Relaxed structures: I-42d AgGaTe2(110) on Fd-3m La2Zr2O7(110)

3 cells of AgGaTe2(110) on 2 of La2Zr2O7(110), with [1-11] along [1-10]; the film is strained by +3.2% and −1.5% in the plane and −1.1% along its normal. The learned potential PET-MAD placed the film on the substrate, for up to three pairs of terminations. DFT then relaxed up to 6 Å on each side of the interface, with the rest of the substrate held and the rest of the film rigid, and the same atoms of each slab alone.

The interface (30 Ag, 30 Ga, 40 La, 140 O, 60 Te and 40 Zr atoms), relaxed in r2SCAN+rVV10:
340
Lattice="7.6252 0 0 0 21.5675 0 0 0 56" pbc="T T F"
O 1.7 8.136 7.189
O 5.925 8.134 7.195
O 1.7 18.92 7.189
O 5.925 18.917 7.195
La 3.809 9.623 7.417
La 3.809 20.406 7.417
Zr 0 9.255 7.515
Zr 0 20.039 7.515
O 1.493 0.008 7.742
O 6.132 0.007 7.741
O 1.493 10.792 7.742
O 6.132 10.79 7.741
O 3.814 0.68 9.062
O 3.814 11.464 9.062
La 1.927 6.743 9.195
La 5.697 6.744 9.189
O 3.81 8.34 9.228
La 1.927 17.527 9.195
La 5.697 17.527 9.189
O 3.81 19.124 9.228
O 0 2.134 9.283
O 3.813 5.228 9.272
O 0 5.549 9.341
O 0.003 8.571 9.348
O 0 12.918 9.283
O 3.813 16.011 9.272
O 0 16.332 9.341
O 0.003 19.354 9.348
Zr 1.81 1.202 9.358
Zr 5.815 1.199 9.357
Zr 1.81 11.985 9.358
Zr 5.815 11.983 9.357
O 2.254 2.711 10.734
O 5.368 2.712 10.73
O 2.254 13.494 10.734
O 5.368 13.496 10.73
O 1.597 10.747 10.88
O 6.027 10.748 10.882
O 1.597 21.531 10.88
O 6.027 21.532 10.882
Zr 3.811 4.118 11.041
La 7.624 4.053 11.035
La 7.624 14.837 11.035
Zr 3.811 14.902 11.041
La 3.812 9.314 11.27
Zr 0 9.361 11.261
Zr 0 20.145 11.261
La 3.812 20.098 11.27
O 2.242 5.39 11.544
O 5.381 5.387 11.55
O 1.597 8.108 11.522
O 6.028 8.105 11.518
O 2.242 16.173 11.544
O 5.381 16.171 11.55
O 1.597 18.892 11.522
O 6.028 18.889 11.518
O 3.813 0 13.08
La 1.906 1.348 13.08
La 5.719 1.348 13.08
O 0 2.696 13.08
O 3.813 3.158 13.08
O 0 5.854 13.08
Zr 1.906 6.74 13.08
Zr 5.719 6.74 13.08
O 3.813 7.626 13.08
O 0 10.322 13.08
O 3.813 10.784 13.08
La 1.906 12.132 13.08
La 5.719 12.132 13.08
O 0 13.48 13.08
O 3.813 13.942 13.08
O 0 16.638 13.08
Zr 1.906 17.524 13.08
Zr 5.719 17.524 13.08
O 3.813 18.409 13.08
O 0 21.105 13.08
O 2.233 5.392 14.659
O 5.392 5.392 14.659
O 1.579 8.088 14.659
O 6.046 8.088 14.659
O 2.233 16.176 14.659
O 5.392 16.176 14.659
O 1.579 18.872 14.659
O 6.046 18.872 14.659
La 0 4.044 14.986
Zr 3.813 4.044 14.986
Zr 0 9.436 14.986
La 3.813 9.436 14.986
La 0 14.828 14.986
Zr 3.813 14.828 14.986
Zr 0 20.22 14.986
La 3.813 20.22 14.986
O 1.579 0 15.313
O 6.046 0 15.313
O 2.233 2.696 15.313
O 5.392 2.696 15.313
O 1.579 10.784 15.313
O 6.046 10.784 15.313
O 2.233 13.48 15.313
O 5.392 13.48 15.313
O 3.813 0.462 16.892
Zr 1.906 1.348 16.892
Zr 5.719 1.348 16.892
O 0 2.234 16.892
O 3.813 4.93 16.892
O 0 5.392 16.892
La 1.906 6.74 16.892
La 5.719 6.74 16.892
O 3.813 8.088 16.892
O 0 8.55 16.892
O 3.813 11.246 16.892
Zr 1.906 12.132 16.892
Zr 5.719 12.132 16.892
O 0 13.018 16.892
O 3.813 15.713 16.892
O 0 16.176 16.892
La 1.906 17.524 16.892
La 5.719 17.524 16.892
O 3.813 18.872 16.892
O 0 19.334 16.892
O 1.579 0 18.472
O 6.046 0 18.472
O 2.233 2.696 18.472
O 5.392 2.696 18.472
O 1.579 10.784 18.472
O 6.046 10.784 18.472
O 2.233 13.48 18.472
O 5.392 13.48 18.472
La 0 4.044 18.799
Zr 3.813 4.044 18.799
Zr 0 9.436 18.799
La 3.813 9.436 18.799
La 0 14.828 18.799
Zr 3.813 14.828 18.799
Zr 0 20.22 18.799
La 3.813 20.22 18.799
O 2.233 5.392 19.126
O 5.392 5.392 19.126
O 1.579 8.088 19.126
O 6.046 8.088 19.126
O 2.233 16.176 19.126
O 5.392 16.176 19.126
O 1.579 18.872 19.126
O 6.046 18.872 19.126
O 3.813 0 20.705
La 1.906 1.348 20.705
La 5.719 1.348 20.705
O 0 2.696 20.705
O 3.813 3.158 20.705
O 0 5.854 20.705
Zr 1.906 6.74 20.705
Zr 5.719 6.74 20.705
O 3.813 7.626 20.705
O 0 10.322 20.705
O 3.813 10.784 20.705
La 1.906 12.132 20.705
La 5.719 12.132 20.705
O 0 13.48 20.705
O 3.813 13.942 20.705
O 0 16.638 20.705
Zr 1.906 17.524 20.705
Zr 5.719 17.524 20.705
O 3.813 18.409 20.705
O 0 21.105 20.705
O 1.587 8.162 22.205
O 2.258 16.166 22.239
O 2.261 5.414 22.259
O 5.394 5.389 22.252
O 6.036 8.101 22.27
O 5.411 16.188 22.274
O 1.592 18.907 22.255
O 6.046 18.886 22.262
La 3.807 9.296 22.53
La 3.832 20.064 22.52
Zr 7.609 9.379 22.564
Zr 7.616 20.167 22.563
Zr 3.823 4.099 22.715
La 7.621 4.075 22.709
La 0.004 14.853 22.729
Zr 3.836 14.919 22.738
O 5.944 10.768 22.833
O 5.955 21.551 22.84
O 5.395 2.697 22.946
O 2.19 2.73 23.013
O 5.388 13.505 22.97
O 1.611 21.544 23.015
O 1.567 10.771 23.071
O 2.267 13.498 23.13
Zr 5.761 1.227 24.393
O 0.064 8.457 24.414
Zr 5.75 12.006 24.375
O 0.052 16.315 24.432
O 0.01 19.308 24.441
Zr 1.781 1.328 24.454
O 3.844 5.122 24.494
O 0.057 5.49 24.471
Zr 1.797 12.104 24.511
O 7.577 12.926 24.519
O 3.85 15.987 24.506
O 7.562 2.159 24.579
La 1.994 6.678 24.629
La 5.73 6.661 24.557
O 3.892 8.269 24.555
La 1.973 17.525 24.629
La 5.745 17.485 24.591
O 3.912 19.118 24.603
O 3.772 1.016 24.94
O 3.781 11.527 24.896
O 6.054 21.247 25.639
O 6.25 10.586 25.671
O 1.463 0.131 26.157
Zr 0.022 9.163 26.256
Zr 0.077 20.09 26.27
La 3.9 9.552 26.445
O 1.463 10.971 26.417
La 3.658 20.548 26.424
O 1.824 8.277 26.476
O 1.808 19.072 26.47
O 6.061 7.998 26.567
O 6.511 18.429 26.806
Te 1.026 14.25 27.709
Te 3.894 6.34 28.094
Ga 1.087 11.75 28.085
Te 1.099 3.386 28.439
Te 3.77 17.518 28.55
Ag 0.959 0.673 28.637
Ga 6.162 18.52 28.624
Te 6.327 10.659 28.792
Te 6.074 21.117 28.819
Ag 6.039 7.805 29.008
Ag 3.213 14.787 29.158
Ga 3.405 4.221 29.261
Ag 2.878 7.73 30.249
Te 2.516 10.526 30.186
Ag 0.425 14.653 30.391
Te 0.027 17.44 30.506
Ga 2.462 18.389 30.624
Ga 7.52 4.141 30.671
Te 2.382 21.054 30.694
Te 5.082 3.11 30.829
Te 0.14 6.766 30.812
Te 5.171 13.976 30.816
Ga 4.946 11.364 30.882
Ag 4.903 0.37 31.167
Ag 1.372 11.183 32.685
Te 1.156 3.124 32.77
Te 3.717 17.547 32.793
Ag 6.375 18.273 32.76
Ga 1.248 0.488 32.869
Te 3.815 6.976 32.852
Ga 6.365 7.697 32.867
Te 6.337 10.336 32.864
Te 1.345 13.989 32.93
Ga 3.821 14.92 32.878
Ag 3.691 4.233 32.975
Te 6.465 21.048 33.143
Te 0.025 6.86 35.006
Te 5.108 14.05 35.006
Te 2.567 21.239 35.006
Ga 5.071 0.503 35.08
Ag 7.612 4.098 35.083
Ga 2.529 7.692 35.08
Ag 5.07 11.287 35.083
Ga 7.612 14.882 35.08
Ag 2.529 18.477 35.083
Te 5.021 3.141 35.157
Te 2.479 10.33 35.157
Te 7.562 17.52 35.157
Te 3.75 6.735 37.217
Te 1.208 13.924 37.217
Te 6.292 21.113 37.217
Ag 1.257 0.502 37.289
Ga 3.801 4.099 37.291
Ag 6.34 7.691 37.289
Ga 1.259 11.288 37.291
Ag 3.798 14.88 37.289
Ga 6.342 18.477 37.291
Te 1.296 3.266 37.367
Te 6.379 10.455 37.367
Te 3.838 17.644 37.367
Te 5.108 3.266 39.427
Te 2.567 10.455 39.427
Te 0.025 17.644 39.427
Ag 5.07 0.504 39.504
Ga 7.612 4.098 39.501
Ag 2.529 7.693 39.504
Ga 5.071 11.287 39.501
Ag 7.612 14.882 39.504
Ga 2.529 18.476 39.501
Te 7.562 6.736 39.578
Te 5.021 13.925 39.578
Te 2.479 21.114 39.578
Te 1.208 3.141 41.638
Te 6.292 10.33 41.638
Te 3.75 17.519 41.638
Ga 1.259 0.504 41.712
Ag 3.798 4.097 41.71
Ga 6.342 7.693 41.712
Ag 1.257 11.286 41.71
Ga 3.801 14.883 41.712
Ag 6.34 18.475 41.71
Te 3.838 6.86 41.788
Te 1.296 14.05 41.788
Te 6.379 21.239 41.788
Te 0.025 6.86 43.847
Te 5.108 14.05 43.847
Te 2.567 21.239 43.847
Ga 5.071 0.503 43.922
Ag 7.612 4.098 43.925
Ga 2.529 7.692 43.922
Ag 5.07 11.287 43.925
Ga 7.612 14.882 43.922
Ag 2.529 18.477 43.925
Te 5.021 3.141 43.999
Te 2.479 10.33 43.999
Te 7.562 17.52 43.999
Te 3.833 6.734 46.005
Te 1.291 13.923 46.005
Te 6.375 21.112 46.005
Ga 3.711 4.102 46.107
Ga 1.17 11.291 46.107
Ga 6.253 18.481 46.107
Te 1.25 3.135 46.212
Te 6.333 10.324 46.212
Te 3.792 17.513 46.212
Ag 1.5 0.262 46.364
Ag 6.583 7.451 46.364
Ag 4.042 14.64 46.364
Ag 4.517 0.641 47.667
Ga 7.25 4.486 47.741
Ag 1.975 7.83 47.667
Ga 4.709 11.675 47.741
Ag 7.058 15.019 47.667
Ga 2.167 18.864 47.741
Te 4.964 3.349 48.28
Te 2.422 10.538 48.28
Te 7.506 17.727 48.28
Te 7.455 6.711 48.886
Te 4.913 13.9 48.886
Te 2.372 21.089 48.886

The strained slab of I-42d AgGaTe2(110) alone (30 Ag, 30 Ga and 60 Te atoms), relaxed in r2SCAN+rVV10:
120
Lattice="7.6252 0 0 0 21.5675 0 0 0 34.56" pbc="T T F"
Te 3.736 6.685 6.8
Te 1.195 13.874 6.801
Te 6.278 21.063 6.8
Te 1.211 3.341 7.415
Te 6.295 10.529 7.416
Te 3.753 17.719 7.416
Ag 0.749 0.66 8.029
Ga 3.494 4.484 7.971
Ag 5.832 7.849 8.029
Ga 0.953 11.674 7.971
Ag 3.291 15.039 8.029
Ga 6.037 18.863 7.971
Ag 5.397 0.256 9.293
Ag 2.854 7.444 9.294
Ag 0.313 14.634 9.294
Te 5.114 3.124 9.481
Te 2.572 10.312 9.481
Te 0.03 17.502 9.481
Ga 7.569 4.111 9.569
Ga 5.027 11.3 9.569
Ga 2.486 18.49 9.569
Te 0.077 6.745 9.671
Te 5.161 13.935 9.671
Te 2.619 21.125 9.671
Te 1.228 3.153 11.685
Te 6.312 10.342 11.685
Te 3.77 17.532 11.685
Ga 1.343 0.518 11.769
Ag 3.836 4.084 11.758
Te 3.915 6.862 11.819
Ga 6.426 7.708 11.769
Ag 1.294 11.273 11.758
Te 1.373 14.051 11.819
Ga 3.884 14.897 11.769
Ag 6.377 18.462 11.758
Te 6.457 21.241 11.819
Te 0.088 6.862 13.901
Te 5.171 14.051 13.901
Te 2.629 21.24 13.901
Ga 5.133 0.505 13.976
Ag 0.05 4.1 13.979
Ga 2.592 7.694 13.976
Ag 5.133 11.289 13.979
Ga 0.05 14.883 13.976
Ag 2.591 18.478 13.979
Te 5.083 3.143 14.053
Te 2.542 10.332 14.053
Te 0 17.521 14.053
Te 3.813 6.737 16.112
Te 1.271 13.926 16.112
Te 6.354 21.115 16.112
Ag 1.319 0.504 16.185
Ga 3.863 4.1 16.187
Ag 6.403 7.693 16.185
Ga 1.322 11.29 16.187
Ag 3.861 14.882 16.185
Ga 6.405 18.479 16.187
Te 1.359 3.268 16.263
Te 6.442 10.457 16.263
Te 3.9 17.646 16.263
Te 5.171 3.267 18.322
Te 2.629 10.457 18.322
Te 0.088 17.646 18.322
Ag 5.133 0.505 18.399
Ga 0.05 4.099 18.396
Ag 2.591 7.694 18.399
Ga 5.133 11.289 18.396
Ag 0.05 14.883 18.399
Ga 2.592 18.478 18.396
Te 0 6.737 18.474
Te 5.083 13.926 18.474
Te 2.542 21.116 18.474
Te 1.271 3.142 20.533
Te 6.354 10.331 20.533
Te 3.813 17.52 20.533
Ga 1.322 0.506 20.608
Ag 3.861 4.098 20.606
Ga 6.405 7.695 20.608
Ag 1.319 11.287 20.606
Ga 3.863 14.884 20.608
Ag 6.403 18.477 20.606
Te 3.9 6.862 20.683
Te 1.359 14.051 20.683
Te 6.442 21.24 20.683
Te 0.088 6.862 22.743
Te 5.171 14.051 22.743
Te 2.629 21.24 22.743
Ga 5.133 0.505 22.817
Ag 0.05 4.1 22.82
Ga 2.592 7.694 22.817
Ag 5.133 11.289 22.82
Ga 0.05 14.883 22.817
Ag 2.591 18.478 22.82
Te 5.083 3.143 22.894
Te 2.542 10.332 22.894
Te 0 17.521 22.894
Te 3.896 6.736 24.901
Te 1.354 13.925 24.901
Te 6.438 21.114 24.901
Ga 3.774 4.104 25.002
Ga 1.232 11.293 25.002
Ga 6.316 18.482 25.002
Te 1.313 3.136 25.108
Te 6.396 10.325 25.108
Te 3.854 17.515 25.108
Ag 1.563 0.264 25.259
Ag 6.646 7.453 25.259
Ag 4.104 14.642 25.259
Ag 4.579 0.643 26.563
Ga 7.313 4.487 26.636
Ag 2.038 7.832 26.563
Ga 4.771 11.677 26.636
Ag 7.121 15.021 26.563
Ga 2.229 18.866 26.636
Te 5.027 3.35 27.176
Te 2.485 10.54 27.176
Te 7.569 17.729 27.176
Te 7.518 6.712 27.781
Te 4.976 13.901 27.781
Te 2.434 21.09 27.781
